Relaxed crystal structures

Ba(OH)F·H2O (Pmc21), relaxed in r2SCAN+rVV10:
{"group": "Pmc2_1", "cell": {"a": 3.896, "b": 6.553, "c": 5.923}, "sites": [["Ba", "2a", 0, 0.1662, 0], ["F", "2b", 0.5, 0.9883, 0.2444], ["O", "2b", 0.5, 0.4655, 0.0519], ["O", "2a", 0, 0.2645, 0.4809], ["H", "2b", 0.5, 0.4771, 0.2151], ["H", "4c", 0.2034, 0.3554, 0.5042]]}

BaO·2H2O (P4mm), relaxed in r2SCAN+rVV10:
{"group": "P4mm", "cell": {"a": 4.147, "c": 4.242}, "sites": [["Ba", "1a", 0, 0, 0], ["O", "1b", 0.5, 0.5, 0.7726], ["O", "2c", 0.5, 0, 0.4218], ["H", "4f", 0.2038, 0.5, 0.5635]]}

BaO2·2H2O (Cmm2), relaxed in r2SCAN+rVV10:
{"group": "Cmm2", "cell": {"a": 6.419, "b": 5.794, "c": 4.754}, "sites": [["Ba", "2a", 0, 0, 0], ["O", "4d", 0.3857, 0, 0.792], ["O", "4c", 0.25, 0.25, 0.3772], ["H", "8f", 0.322, 0.1475, 0.5172]]}

BaHS(OH) (Pnma), relaxed in r2SCAN+rVV10:
{"group": "Pnma", "cell": {"a": 7.215, "b": 4.321, "c": 10.537}, "sites": [["Ba", "4c", 0.2097, 0.25, 0.0928], ["O", "4c", 0.8537, 0.25, 0.0462], ["S", "4c", 0.4522, 0.25, 0.8125], ["H", "4c", 0.7461, 0.25, 0.1007], ["H", "4c", 0.6037, 0.25, 0.7371]]}

Ba(OH)F·H2O (Pmm2), relaxed in r2SCAN+rVV10:
{"group": "Pmm2", "cell": {"a": 4.544, "b": 3.83, "c": 3.979}, "sites": [["Ba", "1a", 0, 0, 0], ["F", "1b", 0, 0.5, 0.4578], ["O", "1c", 0.5, 0, 0.4804], ["O", "1d", 0.5, 0.5, 0.9233], ["H", "1d", 0.5, 0.5, 0.165], ["H", "2h", 0.5, 0.2057, 0.6356]]}
